Relaxed structures from a DFT study of HCl adsorbed on GaAs(110), with one OH on each top Ga and one H on each top As

They can include metastable forms and reference structures, such as a clean host or a free molecule. Learned potentials proposed many of the starting structures, and made any amorphous part.

A slab (As30ClGa30H25O12), relaxed in r2SCAN+rVV10 with the first 42 atoms held:
98
Lattice="11.9803 0 0 0 11.2952 0 0 0 29" pbc="T T F"
H 0.693 4.458 5.005
H 4.683 4.457 5.003
H 8.671 4.458 5
H 0.688 10.106 5.002
H 4.677 10.106 5
H 8.676 10.107 5.001
O 3.862 4.509 5.504
O 7.853 4.507 5.505
O 11.853 4.505 5.507
O 3.858 10.156 5.505
O 7.857 10.155 5.505
O 11.848 10.156 5.504
H 2.028 2.266 5.864
H 6.022 2.264 5.863
H 10.014 2.266 5.864
H 2.027 7.912 5.863
H 6.022 7.912 5.863
H 10.016 7.911 5.863
Ga 0.007 5.607 6.942
Ga 4 5.609 6.94
Ga 7.993 5.608 6.941
Ga 0.006 11.257 6.94
Ga 3.999 11.257 6.94
Ga 7.994 11.256 6.94
As 2.003 1.36 7.065
As 5.997 1.359 7.064
As 9.991 1.36 7.066
As 2.004 7.007 7.065
As 5.997 7.007 7.065
As 9.991 7.006 7.065
Ga 1.995 2.848 9.015
Ga 5.989 2.847 9.014
Ga 9.982 2.848 9.015
As 0 4.254 8.992
As 3.993 4.253 8.988
As 7.986 4.253 8.988
Ga 1.995 8.495 9.015
Ga 5.989 8.495 9.014
Ga 9.983 8.493 9.014
As -0.001 9.901 8.988
As 3.993 9.901 8.988
As 7.987 9.9 8.988
Ga 0.016 0.028 10.973
Ga 7.962 0.018 10.977
As 2.01 1.431 10.992
As 5.977 1.43 11.001
As 9.978 1.416 10.997
Ga 3.999 5.643 10.995
Ga 7.983 5.634 11.008
Ga 11.979 5.65 10.994
As 1.998 7.056 10.996
As 5.991 7.055 10.998
As 9.981 7.058 10.978
Ga 3.995 11.283 11.007
Ga 9.993 8.598 12.863
Ga 5.968 2.8 13.031
Ga 9.999 2.81 13.007
Ga 2.012 2.877 12.963
As 7.989 4.213 13.024
As 4.012 4.266 13.009
As 11.972 4.253 13.004
Ga 5.978 8.449 13.004
Ga 1.976 8.469 12.988
As 0.028 9.941 12.969
As 3.983 9.866 13.01
As 7.95 9.896 12.952
As 10.016 7.184 14.807
As 9.98 1.283 14.94
As 2.016 1.401 14.892
Ga 8.083 5.755 14.914
As 5.983 1.335 14.987
Ga 11.903 5.67 15.004
As 1.983 6.978 14.957
As 5.978 6.961 14.996
Ga 3.983 11.246 15.035
Ga 7.948 11.195 15.009
Ga 3.96 5.543 15.114
Ga 0.056 11.255 15.051
H 9.963 8.046 16.036
H 9.969 2.185 16.145
H 2.074 2.308 16.092
H 1.978 7.892 16.15
H 6.079 2.264 16.23
H 6.068 7.9 16.168
O 7.926 9.923 16.306
O 11.308 4.653 16.427
O 3.686 10.081 16.405
O 3.665 4.445 16.5
O 8.614 4.854 16.521
O 0.16 10.123 16.458
H 9.58 4.666 16.659
H 1.065 10.095 16.791
H 4.479 4.192 16.973
H 7.936 4.289 17.056
H 11.975 4.379 17.063
H 4.215 10.266 17.186
H 8.152 10.259 17.179
Cl 6.456 3.51 17.79

A slab (As30ClGa30H25O12), relaxed in r2SCAN+rVV10 with the first 42 atoms held:
98
Lattice="11.9803 0 0 0 11.2952 0 0 0 29" pbc="T T F"
H 0.693 4.458 5.005
H 4.683 4.457 5.003
H 8.671 4.458 5
H 0.688 10.106 5.002
H 4.677 10.106 5
H 8.676 10.107 5.001
O 3.862 4.509 5.504
O 7.853 4.507 5.505
O 11.853 4.505 5.507
O 3.858 10.156 5.505
O 7.857 10.155 5.505
O 11.848 10.156 5.504
H 2.028 2.266 5.864
H 6.022 2.264 5.863
H 10.014 2.266 5.864
H 2.027 7.912 5.863
H 6.022 7.912 5.863
H 10.016 7.911 5.863
Ga 0.007 5.607 6.942
Ga 4 5.609 6.94
Ga 7.993 5.608 6.941
Ga 0.006 11.257 6.94
Ga 3.999 11.257 6.94
Ga 7.994 11.256 6.94
As 2.003 1.36 7.065
As 5.997 1.359 7.064
As 9.991 1.36 7.066
As 2.004 7.007 7.065
As 5.997 7.007 7.065
As 9.991 7.006 7.065
Ga 1.995 2.848 9.015
Ga 5.989 2.847 9.014
Ga 9.982 2.848 9.015
As 0 4.254 8.992
As 3.993 4.253 8.988
As 7.986 4.253 8.988
Ga 1.995 8.495 9.015
Ga 5.989 8.495 9.014
Ga 9.983 8.493 9.014
As -0.001 9.901 8.988
As 3.993 9.901 8.988
As 7.987 9.9 8.988
Ga 0.007 0.02 10.975
Ga 7.989 0.012 10.991
As 1.992 1.429 11.012
As 5.985 1.405 10.992
As 9.992 1.432 10.996
Ga 3.984 5.645 10.998
Ga 7.975 5.674 10.976
As 10.006 7.038 10.966
As 1.984 7.052 10.981
As 5.978 7.07 10.994
Ga 3.982 11.293 11.001
Ga 0.02 5.576 11.055
Ga 10.1 3.035 12.85
As 7.984 4.253 12.949
Ga 9.98 8.485 12.911
Ga 5.999 2.83 12.968
Ga 1.863 2.91 12.969
As 3.967 4.188 12.968
Ga 2 8.431 12.986
Ga 5.99 8.46 13.001
As 0.008 9.87 12.975
As 3.988 9.867 13.005
As 7.984 9.893 13.001
As 0.019 4.476 13.211
As 9.981 1.544 14.769
Ga 11.885 0.076 14.879
As 1.981 1.342 14.938
As 5.993 1.345 14.946
As 6.004 6.913 14.923
As 9.918 7.144 14.946
Ga 8.074 0.067 14.963
Ga 3.981 5.505 14.999
Ga 8.063 5.551 15.01
As 2.072 7.063 15.032
Ga 3.989 11.215 15.033
H 9.408 8.185 15.913
H 10.049 2.341 16.042
H 2.579 8.121 15.987
H 6.009 2.269 16.133
Ga 11.937 6.423 16.099
H 5.952 7.817 16.131
H 1.936 2.225 16.157
O 3.973 4.296 16.357
O 4.042 10.035 16.42
O 8.192 4.482 16.465
O 11.291 10.431 16.515
O 8.675 10.491 16.493
H 10.28 10.384 16.593
O 11.588 4.749 16.706
H 9.102 4.502 16.793
H 11.664 9.596 16.889
H 8.065 9.903 16.947
H 4.395 4.624 17.156
H 3.882 10.444 17.276
H 0.051 4.587 17.544
Cl 0.041 7.797 17.911

A slab (As30ClGa30H25O12), relaxed in r2SCAN+rVV10 with the first 42 atoms held:
98
Lattice="11.9803 0 0 0 11.2952 0 0 0 29" pbc="T T F"
H 0.693 4.458 5.005
H 4.683 4.457 5.003
H 8.671 4.458 5
H 0.688 10.106 5.002
H 4.677 10.106 5
H 8.676 10.107 5.001
O 3.862 4.509 5.504
O 7.853 4.507 5.505
O 11.853 4.505 5.507
O 3.858 10.156 5.505
O 7.857 10.155 5.505
O 11.848 10.156 5.504
H 2.028 2.266 5.864
H 6.022 2.264 5.863
H 10.014 2.266 5.864
H 2.027 7.912 5.863
H 6.022 7.912 5.863
H 10.016 7.911 5.863
Ga 0.007 5.607 6.942
Ga 4 5.609 6.94
Ga 7.993 5.608 6.941
Ga 0.006 11.257 6.94
Ga 3.999 11.257 6.94
Ga 7.994 11.256 6.94
As 2.003 1.36 7.065
As 5.997 1.359 7.064
As 9.991 1.36 7.066
As 2.004 7.007 7.065
As 5.997 7.007 7.065
As 9.991 7.006 7.065
Ga 1.995 2.848 9.015
Ga 5.989 2.847 9.014
Ga 9.982 2.848 9.015
As 0 4.254 8.992
As 3.993 4.253 8.988
As 7.986 4.253 8.988
Ga 1.995 8.495 9.015
Ga 5.989 8.495 9.014
Ga 9.983 8.493 9.014
As -0.001 9.901 8.988
As 3.993 9.901 8.988
As 7.987 9.9 8.988
Ga 3.992 0.002 10.991
As 1.995 1.411 10.977
As 5.992 1.408 10.996
As 9.984 1.407 10.999
Ga 7.988 5.636 11.007
Ga 4.01 5.676 10.973
Ga 11.956 5.668 10.98
As 1.992 7.064 10.997
As 6.004 7.079 10.992
As 9.97 7.078 11.002
Ga 7.992 11.29 10.995
Ga 11.977 11.283 11.007
Ga 2.007 2.951 12.862
Ga 5.97 2.821 12.988
Ga 9.972 2.802 13.004
As 7.977 4.219 13.01
As 11.945 4.249 12.954
As 4.021 4.294 12.969
Ga 9.962 8.449 13.032
Ga 2.013 8.459 13.006
Ga 6.006 8.524 12.965
As 0.003 9.861 13.023
As 3.986 9.902 13.002
As 8.005 9.914 13.01
As 2.031 1.536 14.806
Ga 0.098 0.108 14.912
As 1.993 6.934 14.939
As 6.009 7.047 14.894
Ga 3.918 0.022 15.003
As 5.978 1.332 14.958
As 9.973 1.314 14.996
Ga 7.978 5.599 15.036
Ga 11.943 5.55 15.01
As 9.977 6.984 14.988
Ga 4.047 5.608 15.05
Ga 7.955 11.191 15.115
H 1.977 2.398 16.035
H 1.983 7.837 16.144
H 6.067 7.954 16.094
H 5.972 2.247 16.151
H 10.063 2.252 16.168
H 10.074 7.913 16.231
O 11.923 4.281 16.311
O 7.686 4.432 16.405
O 3.324 10.299 16.425
O 4.138 4.475 16.457
O 7.664 10.093 16.501
O 0.632 10.502 16.519
H 1.599 10.316 16.657
H 5.04 4.447 16.8
H 8.479 9.842 16.974
H 11.935 9.937 17.055
H 3.988 10.036 17.069
H 0.185 4.617 17.179
H 8.227 4.609 17.18
Cl 10.456 9.16 17.791

A slab (As30ClGa30H25O12), relaxed in r2SCAN+rVV10 with the first 42 atoms held:
98
Lattice="11.9803 0 0 0 11.2952 0 0 0 29" pbc="T T F"
H 0.693 4.458 5.005
H 4.683 4.457 5.003
H 8.671 4.458 5
H 0.688 10.106 5.002
H 4.677 10.106 5
H 8.676 10.107 5.001
O 3.862 4.509 5.504
O 7.853 4.507 5.505
O 11.853 4.505 5.507
O 3.858 10.156 5.505
O 7.857 10.155 5.505
O 11.848 10.156 5.504
H 2.028 2.266 5.864
H 6.022 2.264 5.863
H 10.014 2.266 5.864
H 2.027 7.912 5.863
H 6.022 7.912 5.863
H 10.016 7.911 5.863
Ga 0.007 5.607 6.942
Ga 4 5.609 6.94
Ga 7.993 5.608 6.941
Ga 0.006 11.257 6.94
Ga 3.999 11.257 6.94
Ga 7.994 11.256 6.94
As 2.003 1.36 7.065
As 5.997 1.359 7.064
As 9.991 1.36 7.066
As 2.004 7.007 7.065
As 5.997 7.007 7.065
As 9.991 7.006 7.065
Ga 1.995 2.848 9.015
Ga 5.989 2.847 9.014
Ga 9.982 2.848 9.015
As 0 4.254 8.992
As 3.993 4.253 8.988
As 7.986 4.253 8.988
Ga 1.995 8.495 9.015
Ga 5.989 8.495 9.014
Ga 9.983 8.493 9.014
As -0.001 9.901 8.988
As 3.993 9.901 8.988
As 7.987 9.9 8.988
Ga 7.977 -0.001 10.993
As 2.003 1.406 10.999
As 5.986 1.41 10.996
As 9.981 1.407 10.977
Ga 3.989 5.637 11.002
Ga 0.023 5.667 10.983
Ga 7.967 5.676 10.973
As 2.009 7.079 11.001
As 5.974 7.078 10.999
As 9.986 7.064 10.991
Ga 0.008 11.294 10.996
Ga 3.993 11.278 11.006
Ga 9.975 2.953 12.856
Ga 2.003 2.8 13.005
Ga 6.007 2.822 12.988
As 3.997 4.213 12.995
As 0.033 4.256 12.965
As 7.959 4.292 12.969
Ga 2.015 8.449 13.031
Ga 5.973 8.48 13.006
Ga 9.969 8.499 12.968
As 0.008 9.875 13.003
As 3.986 9.899 13.027
As 7.975 9.9 13.008
As 9.961 1.524 14.792
Ga 11.894 0.1 14.904
As 5.993 6.971 14.946
As 10.015 6.998 14.889
Ga 8.061 0.027 15.005
As 2.016 1.312 14.997
As 6.011 1.35 14.967
Ga 0.036 5.586 15.013
Ga 3.993 5.554 15.036
Ga 8.02 5.606 15.048
As 2.019 6.985 14.985
Ga 4.039 11.197 15.124
H 10.043 2.369 16.03
H 6.038 2.282 16.146
H 5.933 7.894 16.136
H 10.009 7.883 16.106
H 1.95 2.248 16.172
H 1.923 7.915 16.226
O 3.968 4.296 16.345
O 11.78 4.398 16.372
O 8.654 10.313 16.433
O 8.033 4.476 16.462
O 4.347 10.098 16.507
O 11.353 10.495 16.507
H 10.386 10.316 16.652
H 8.906 4.441 16.868
H 3.534 9.843 16.981
H 0.053 9.941 17.049
H 0.348 4.594 17.138
H 7.986 10.049 17.074
H 4.356 4.591 17.174
Cl 1.546 9.186 17.78

A slab (As30ClGa30H25O12), relaxed in r2SCAN+rVV10 with the first 42 atoms held:
98
Lattice="11.9803 0 0 0 11.2952 0 0 0 29" pbc="T T F"
H 0.693 4.458 5.005
H 4.683 4.457 5.003
H 8.671 4.458 5
H 0.688 10.106 5.002
H 4.677 10.106 5
H 8.676 10.107 5.001
O 3.862 4.509 5.504
O 7.853 4.507 5.505
O 11.853 4.505 5.507
O 3.858 10.156 5.505
O 7.857 10.155 5.505
O 11.848 10.156 5.504
H 2.028 2.266 5.864
H 6.022 2.264 5.863
H 10.014 2.266 5.864
H 2.027 7.912 5.863
H 6.022 7.912 5.863
H 10.016 7.911 5.863
Ga 0.007 5.607 6.942
Ga 4 5.609 6.94
Ga 7.993 5.608 6.941
Ga 0.006 11.257 6.94
Ga 3.999 11.257 6.94
Ga 7.994 11.256 6.94
As 2.003 1.36 7.065
As 5.997 1.359 7.064
As 9.991 1.36 7.066
As 2.004 7.007 7.065
As 5.997 7.007 7.065
As 9.991 7.006 7.065
Ga 1.995 2.848 9.015
Ga 5.989 2.847 9.014
Ga 9.982 2.848 9.015
As 0 4.254 8.992
As 3.993 4.253 8.988
As 7.986 4.253 8.988
Ga 1.995 8.495 9.015
Ga 5.989 8.495 9.014
Ga 9.983 8.493 9.014
As -0.001 9.901 8.988
As 3.993 9.901 8.988
As 7.987 9.9 8.988
As 1.996 1.41 10.993
As 5.992 1.406 10.995
As 9.98 1.406 10.978
Ga 4.002 5.644 11.001
Ga 0.004 5.675 10.977
Ga 7.971 5.665 10.98
As 2.007 7.073 10.993
As 5.983 7.081 11.006
As 9.978 7.071 10.998
Ga 3.997 11.293 10.995
Ga 7.985 11.28 11.004
Ga 11.977 11.293 10.995
Ga 9.988 2.896 12.901
Ga 5.993 2.817 12.986
Ga 1.985 2.862 12.955
As 4 4.238 13.007
As 7.971 4.245 12.955
As 0.004 4.278 12.963
Ga 1.986 8.507 12.972
Ga 5.999 8.459 13.034
Ga 9.985 8.47 13.006
As 4.003 9.884 13.003
As 7.991 9.887 13.023
As 11.969 9.906 13.01
As 1.976 1.385 14.916
As 10.006 1.478 14.858
As 9.978 6.947 14.94
As 2 7.004 14.89
Ga 3.972 0.008 14.985
Ga 8.093 0 15.034
Ga 11.932 0.011 15.031
As 6.025 1.323 14.962
Ga 0.025 5.585 15.039
Ga 4.005 5.61 15.046
Ga 7.958 5.554 15.008
As 6.001 6.999 14.993
H 6.003 2.246 16.15
H 2.043 2.279 16.123
H 10.003 2.372 16.065
H 1.996 7.892 16.105
H 9.978 7.854 16.141
O 7.893 4.302 16.326
H 6.146 7.853 16.284
O 3.739 4.476 16.446
O 0.078 4.456 16.453
O 8.371 10.264 16.515
O 11.546 10.269 16.478
Cl 3.741 10.088 16.826
H 9.31 10.258 16.756
H 0.954 4.454 16.856
H 0.318 10.084 17.047
H 4.46 4.493 17.083
H 8.276 4.604 17.156
H 7.284 9.281 17.375
O 6.6 8.677 17.749
H 5.82 9.232 17.865

A slab (As30ClGa30H25O12), relaxed in r2SCAN+rVV10 with the first 42 atoms held:
98
Lattice="11.9803 0 0 0 11.2952 0 0 0 29" pbc="T T F"
H 0.693 4.458 5.005
H 4.683 4.457 5.003
H 8.671 4.458 5
H 0.688 10.106 5.002
H 4.677 10.106 5
H 8.676 10.107 5.001
O 3.862 4.509 5.504
O 7.853 4.507 5.505
O 11.853 4.505 5.507
O 3.858 10.156 5.505
O 7.857 10.155 5.505
O 11.848 10.156 5.504
H 2.028 2.266 5.864
H 6.022 2.264 5.863
H 10.014 2.266 5.864
H 2.027 7.912 5.863
H 6.022 7.912 5.863
H 10.016 7.911 5.863
Ga 0.007 5.607 6.942
Ga 4 5.609 6.94
Ga 7.993 5.608 6.941
Ga 0.006 11.257 6.94
Ga 3.999 11.257 6.94
Ga 7.994 11.256 6.94
As 2.003 1.36 7.065
As 5.997 1.359 7.064
As 9.991 1.36 7.066
As 2.004 7.007 7.065
As 5.997 7.007 7.065
As 9.991 7.006 7.065
Ga 1.995 2.848 9.015
Ga 5.989 2.847 9.014
Ga 9.982 2.848 9.015
As 0 4.254 8.992
As 3.993 4.253 8.988
As 7.986 4.253 8.988
Ga 1.995 8.495 9.015
Ga 5.989 8.495 9.014
Ga 9.983 8.493 9.014
As -0.001 9.901 8.988
As 3.993 9.901 8.988
As 7.987 9.9 8.988
Ga 7.986 0.001 10.991
As 1.998 1.407 10.999
As 5.989 1.41 10.977
As 9.985 1.408 10.996
Ga 0.002 5.636 11.009
Ga 3.97 5.666 10.977
Ga 8.003 5.675 10.973
As 1.984 7.078 11.002
As 5.986 7.063 10.996
As 9.998 7.078 10.993
Ga 0.005 11.29 10.995
Ga 3.991 11.283 11.007
Ga 6.001 2.95 12.862
Ga 1.986 2.802 13.004
Ga 9.964 2.821 12.988
As 3.959 4.249 12.952
As 11.971 4.218 13.011
As 8.015 4.293 12.969
Ga 1.976 8.448 13.032
Ga 6.006 8.459 13.005
Ga 10 8.523 12.965
As 0.019 9.913 13.009
As 3.997 9.861 13.022
As 7.98 9.9 13.002
As 6.025 1.535 14.807
Ga 4.092 0.107 14.912
As 5.988 6.934 14.938
As 10.005 7.045 14.895
Ga 7.913 0.021 15.003
As 1.986 1.313 14.996
As 9.972 1.331 14.958
Ga 3.959 5.549 15.009
Ga 11.974 5.597 15.036
As 1.993 6.983 14.988
Ga 8.041 5.607 15.05
Ga 11.949 11.19 15.114
H 5.971 2.396 16.037
H 5.978 7.836 16.143
H 10.062 7.952 16.095
H 9.967 2.245 16.15
H 2.075 2.252 16.167
H 2.089 7.911 16.232
O 3.938 4.281 16.311
O 11.686 4.429 16.404
O 7.319 10.296 16.424
O 8.128 4.473 16.457
O 11.659 10.091 16.5
O 4.624 10.498 16.516
H 5.591 10.312 16.655
H 9.027 4.448 16.808
H 0.493 9.84 16.973
H 3.946 9.934 17.053
H 7.984 10.03 17.066
H 0.248 4.606 17.178
H 4.201 4.613 17.175
Cl 2.469 9.161 17.793
